Relaxed structures from a DFT study of a free-standing (001) film of 8 cation layers cut from polar orthorhombic (Pca21) Hf0.5Zr0.5O2; polar axis c, Hf and Zr in alternate planes, with 2 × (O replaced by 2 F) on each face per 26 Å² cell, faces named by its polarization as cut

They can include metastable forms, forms that only their symmetry keeps from distorting, and reference structures, such as a clean host or a free molecule. Many lattices were held, and may come from another functional. Learned potentials proposed many of the starting structures, and made any amorphous part.

A film (8 F, 8 Hf, 28 O and 8 Zr atoms), relaxed in r2SCAN+rVV10:
52
Lattice="5.0381 0 0 -0.0016 5.2489 0 0 0 34.7" pbc="T T F"
F 2.759 2.448 6.977
F 2.281 5.043 6.982
F 0.196 1.985 7.52
F 4.887 4.593 7.522
Zr 3.583 0.892 8.211
Hf 1.476 3.517 8.221
O 2.27 1.927 9.341
O 2.784 4.546 9.357
O 4.726 0.808 9.933
O 0.318 3.437 9.923
Zr 1.079 1.795 11.034
Hf 3.986 4.423 11.038
O 2.517 0.524 11.964
O 2.56 3.169 11.957
O 0.039 0.381 12.44
O -0.001 3.025 12.439
Zr 3.594 1.755 13.363
Hf 1.472 4.378 13.357
O 2.158 2.699 14.436
O 2.878 0.07 14.463
O 4.68 1.732 15.115
O 0.356 4.361 15.088
Hf 3.992 0.056 16.193
Zr 1.075 2.681 16.189
O 2.514 1.396 17.103
O 2.562 4.041 17.098
O 0.043 1.273 17.601
O 5.032 3.918 17.595
Hf 1.474 0.01 18.505
Zr 3.594 2.633 18.51
O 2.88 0.95 19.61
O 2.156 3.579 19.581
O 0.364 0.001 20.238
O 4.674 2.621 20.264
Hf 3.994 0.939 21.341
Zr 1.076 3.562 21.336
O 2.519 2.291 22.26
O 2.558 4.935 22.259
O 0.043 2.147 22.742
O 5.036 4.792 22.735
Hf 1.47 0.893 23.661
Zr 3.598 3.521 23.665
O 2.838 1.879 24.777
O 2.206 4.508 24.766
O 0.268 0.77 25.342
O 4.79 3.388 25.358
Hf 3.997 1.798 26.479
Zr 1.065 4.423 26.488
F 2.37 0.723 27.179
F 2.716 3.331 27.178
F 4.802 0.271 27.717
F 0.241 2.867 27.723
